Relaxed surfaces of K3VO4 (P213)

Miller indices refer to the conventional cell with roughly a = 8.3 Å. A slab's termination, or an adsorbate's site, needn't be the most stable one. Unless it was free, the lattice is the bulk crystal's, which may come from another functional.

A (110) slab (24 K, 32 O and 8 V atoms), relaxed in r2SCAN+U with the first 26 atoms held:
64
Lattice="8.2689 0 0 0 11.694 0 0 0 26.8875" pbc="T T F"
K 6.495 2.924 11.567
V 8.154 0 11.82
K 2.163 8.771 11.847
K 3.856 0.393 11.982
K 1.972 3.059 11.982
V 0.114 5.685 11.982
O 7.403 7.071 11.982
K 5.908 9.186 11.982
O 6.499 0.208 12.244
O 1.77 6.109 12.19
K 4.413 5.847 12.375
O 0.866 0 13.206
O 7.937 4.622 13.261
O 3.802 9.995 13.627
O 5 2.924 13.681
K 0.278 8.771 14.512
O 2.364 2.716 14.644
O 5.904 8.509 14.698
K 7.991 2.53 14.906
K 1.774 5.432 14.906
O 3.269 7.546 14.906
V 4.249 8.932 14.906
K 6.106 11.559 14.906
K 6.297 5.847 15.041
V 4.02 2.924 15.067
K 2.361 0 15.321
O 2.982 3.668 8.087
O 5.486 8.862 8.304
O 5.744 2.868 8.634
O 2.537 8.521 8.633
K 0.357 2.951 8.677
K 5.782 0.042 9.113
K 1.924 11.232 9.118
V 4.1 2.987 9.165
K 5.92 5.61 9.157
K 7.962 8.316 9.271
V 4.113 8.723 9.307
K 2.401 5.853 9.431
O 3.559 1.442 9.67
O 4.026 10.143 10.275
O 8.225 4.902 10.436
O 4.379 7.406 10.381
O 4.132 4.053 10.535
O 0.325 1.283 10.754
O 0.068 10.216 10.936
O 4.202 4.401 15.952
O 4.46 1.641 16.134
O 8.266 10.565 16.353
O 0.245 7.212 16.506
O 4.091 9.716 16.451
O 8.16 4.475 16.613
O 7.694 1.481 17.218
K 6.535 8.764 17.456
V 8.247 5.894 17.58
K 3.827 6.302 17.617
K 1.785 9.007 17.731
V 8.235 11.63 17.723
K 1.647 2.881 17.775
K 6.059 3.386 17.769
K 4.491 11.666 18.21
O 1.61 0.055 18.254
O 6.671 6.096 18.254
O 1.352 5.755 18.584
O 7.116 10.949 18.801

A (111) slab (36 K, 48 O and 12 V atoms), relaxed in r2SCAN+U with the first 36 atoms held:
96
Lattice="11.694 0 0 5.847 10.1273 0 0 0 30.5246" pbc="T T F"
K 3.317 1.461 12.554
K 8.771 2.142 12.554
K 5.454 6.524 12.554
K 11.694 6.752 13.197
K 12.109 3.136 13.739
K 8.355 8.2 13.739
K 14.618 8.919 13.739
O 6.864 0.827 13.866
O 3.132 3.77 13.866
O 7.546 5.531 13.866
O 1.487 0.618 14.294
O 10.416 0.978 14.294
O 5.639 8.531 14.294
K 5.847 3.376 14.417
O 9.995 4.357 14.602
O 14.618 6.477 14.602
O 10.47 9.421 14.602
V 0 0 14.903
V 6.009 0.093 15.168
V 2.924 4.877 15.168
V 8.609 5.157 15.168
O 13.131 4.508 15.954
O 9.032 6.629 15.954
O 12.919 9.118 15.954
K 8.635 1.61 16.24
K 2.924 1.844 16.24
K 5.982 6.673 16.24
O 5.585 1.325 16.293
O 7.754 4.174 16.293
O 4.202 4.628 16.293
K 11.694 6.752 16.461
O 0 0 16.601
K 11.301 3.149 17.328
K 15.011 8.212 17.328
K 8.771 8.894 17.328
K 5.847 3.376 17.971
K 9.525 4.787 8.264
K 14.48 5.856 8.264
K 11.077 9.612 8.264
O 12.379 4.274 8.858
O 9.206 7.397 8.858
O 13.498 8.584 8.858
K 8.404 1.415 9.008
K 2.87 2.141 9.008
K 6.266 6.571 9.008
O 5.775 1.744 9.266
O 7.296 4.129 9.266
O 4.47 4.254 9.266
V 5.847 3.376 9.842
K 11.694 6.752 9.775
O 10.2 2.947 10.086
O 15.736 7.359 10.086
O 9.147 9.948 10.086
V 11.785 3.545 10.327
V 8.872 8.276 10.327
V 14.425 8.434 10.327
O 12.873 2.373 10.928
O 7.313 7.92 10.928
O 14.897 9.962 10.928
O 5.847 3.376 11.531
O 11.675 4.799 11.476
O 10.012 7.744 11.476
O 13.395 7.712 11.476
K 0 0 11.65
K 14.512 5.069 11.689
K 8.828 5.152 11.689
K 11.742 10.033 11.689
O 8.914 0.192 18.669
O 1.556 2.311 18.669
K 14.294 4.898 18.668
K 8.789 5.426 18.668
O 7.07 7.624 18.669
K 11.999 9.93 18.668
O 11.544 5.167 18.905
O 13.142 7.414 18.905
O 10.397 7.674 18.905
O 3.655 0.564 18.971
O 9.378 2.883 18.971
O 4.508 6.68 18.971
K 0 0 19.198
V 11.694 6.752 19.562
V 8.819 1.496 19.792
V 2.733 1.742 19.792
V 5.989 6.889 19.792
O 7.185 1.673 20.229
O 3.704 3.069 20.229
O 6.653 5.386 20.229
K 11.483 3.391 20.765
K 14.71 8.249 20.765
K 8.889 8.615 20.765
O 1.895 0.993 21.109
O 9.887 1.145 21.109
O 5.759 7.99 21.109
O 11.694 6.752 21.242
K 5.847 3.376 21.545
K 0 0 22.507

A (221) slab (48 K, 64 O and 16 V atoms), relaxed in r2SCAN+U with the first 55 atoms held:
128
Lattice="11.694 0 0 5.847 17.541 0 0 0 28.7052" pbc="T T F"
K 17.148 17.279 12.1
O 6.864 4.358 12.157
V 8.609 8.878 12.231
V 2.924 8.609 12.307
O 5.847 14.051 12.257
O 10.416 4.619 12.527
K 8.771 2.364 12.588
O 1.487 4.273 12.625
O 9.032 10.509 12.587
K 5.847 0.131 12.656
K 2.508 1.672 12.784
K 5.982 10.629 12.85
K 11.694 10.765 13.041
O 11.486 2.142 13.228
O 13.131 8.468 13.164
O 4.623 3.082 13.282
K 8.771 13.062 13.293
V 11.694 3.844 13.38
O 4.202 8.676 13.458
K 15.011 12.406 13.478
V 6.009 4.006 13.609
O 7.754 8.239 13.581
O 7.546 16.679 13.633
O 8.771 0.25 14.083
O 14.826 14.985 14.112
K 8.635 5.757 14.228
K 2.924 5.982 14.164
K 12.109 14.341 14.162
O 5.585 5.497 14.357
O 7.072 3.159 14.665
K 5.847 14.756 14.749
O 9.995 15.75 14.66
K 11.301 7.534 14.856
O 6.864 12.154 14.913
O 11.694 4.306 15.013
V 8.609 16.674 14.987
V 14.618 16.405 15.063
O 3.185 0.764 15.343
K 8.771 10.16 15.344
O 10.416 12.416 15.283
K 5.847 7.927 15.413
O 13.181 12.069 15.381
K 14.202 9.468 15.54
K 11.829 0.884 15.606
K 5.847 1.02 15.798
O 13.131 16.264 15.92
K 2.924 3.317 16.049
O 11.486 9.938 15.984
O 4.623 10.878 16.039
V 11.694 11.64 16.136
K 9.164 2.661 16.234
O 15.896 16.472 16.214
O 7.754 16.035 16.338
O 13.393 6.934 16.389
V 6.009 11.802 16.365
O 7.916 0.593 8.079
K 14.567 15.621 8.215
O 9.035 17.238 8.448
K 9.444 14.574 8.477
K 6.339 16.435 8.742
O 2.727 2.547 9.17
O 12.439 14.217 9.186
K 11.681 16.958 9.175
V 8.703 1.096 9.497
V 2.944 0.923 9.646
O 10.176 0.228 9.672
O 8.946 2.796 9.661
O 7.249 14.158 9.823
K 5.105 9.439 9.892
K 14.51 12.216 9.921
O 16.132 14.412 9.857
K 11.689 2.555 10.163
K 6.087 2.716 10.214
K 8.331 11.475 10.2
O 5.629 11.927 10.44
O 1.551 0.452 10.531
O 10.199 13.235 10.634
V 5.794 13.645 10.608
O 4.276 0.862 10.73
K 8.831 5.356 10.709
O 7.647 0.615 10.78
V 11.765 13.919 10.757
O 7.447 8.914 10.926
K 3.409 4.422 11.034
O 3.212 7.2 11.335
O 14.704 10.038 11.365
O 11.579 15.44 11.504
K 12.117 6.622 11.557
K 8.799 15.754 11.576
O 12.834 12.989 11.725
K 14.448 15.709 11.667
O 9.918 7.86 11.856
K 5.87 6.993 12.213
O 9.152 7.701 16.266
O 8.87 5.071 17.005
K 8.611 13.236 17.041
K 6.169 4.788 17.108
O 5.568 13.285 17.125
O 4.32 6.649 17.172
O 7.078 10.927 17.351
K 11.289 15.356 17.373
O 0.948 2.442 17.512
K 11.712 4.98 17.454
K 14.666 12.475 17.466
V 8.868 6.689 17.62
O 11.729 12.199 17.736
O 4.615 2.577 17.815
V 2.754 7.014 17.754
O 7.363 2.136 17.937
K 5.792 15.783 18.106
K 2.901 0.535 18.166
O 7.322 6.965 18.263
O 14.441 8.637 18.298
K 11.667 8.894 18.322
K 14.326 17.367 18.355
K 5.536 8.834 18.505
O 5.602 0.103 18.662
O 10.888 0.67 18.73
V 5.869 1.818 18.739
O 10.13 6.825 18.801
V 11.893 2.04 19.031
O 2.184 5.909 18.956
O 11.004 3.419 19.573
K 8.448 3.86 19.622
K 3.332 3.642 19.918
O 1.485 1.673 20.066
O 5.902 2.54 20.25
K 11.761 5.685 20.479

A (100) slab (24 K, 32 O and 8 V atoms), relaxed in r2SCAN+U with the first 30 atoms held:
64
Lattice="8.2689 0 0 0 8.2689 0 0 0 31.9064" pbc="T T F"
K 2.361 2.361 12.112
O 3.802 8.231 12.116
O 7.403 5 13.02
O 8.231 2.364 13.554
K 0.278 7.991 13.608
V 4.249 0.114 13.772
O 1.77 4.467 13.848
O 5.904 7.937 13.924
V 0.114 4.02 14
O 4.096 1.77 14.218
K 4.413 4.413 14.164
O 3.269 7.403 14.752
K 6.495 1.774 15.66
O 7.937 4.173 15.656
K 1.972 2.163 15.858
K 6.297 6.297 16.049
K 1.774 5.908 16.247
O 0.332 0.038 16.25
O 5 3.269 17.155
K 3.856 0.278 17.742
O 4.173 5.904 17.688
V 8.154 8.154 17.906
O 2.364 3.802 17.982
O 6.499 0.332 18.059
V 4.02 4.249 18.135
K 7.991 3.856 18.299
O 0.038 6.499 18.353
O 0.866 0.866 18.886
O 4.467 4.096 19.79
K 5.908 6.495 19.794
K 1.909 5.671 7.944
K 6.213 6.06 8.13
O 1.088 8.225 8.239
O 5.624 3.603 9.129
K 8.236 2.681 9.193
O 2.754 3.327 9.336
O 6.769 0.129 9.427
O 3.995 5.852 9.362
K 3.491 0.524 9.492
V 0.117 7.833 9.593
O 0.083 6.105 9.691
V 4.173 4.183 9.819
O 0.819 0.277 10.982
O 4.3 4.114 11.523
K 5.952 6.484 11.508
K 2.14 6.094 11.733
K 6.185 2.076 11.854
K 2.084 6.21 20.052
K 6.129 1.96 20.174
K 2.316 2.35 20.398
O 3.969 8.248 20.383
O 7.45 4.412 20.924
V 4.096 0.049 22.088
O 8.185 1.971 22.216
V 8.152 3.699 22.314
K 4.778 4.658 22.415
O 4.274 1.717 22.545
O 1.5 4.263 22.48
O 5.515 7.462 22.57
K 0.033 6.816 22.714
O 2.644 7.738 22.777
O 7.181 4.091 23.668
K 2.056 1.925 23.777
K 6.36 1.536 23.963
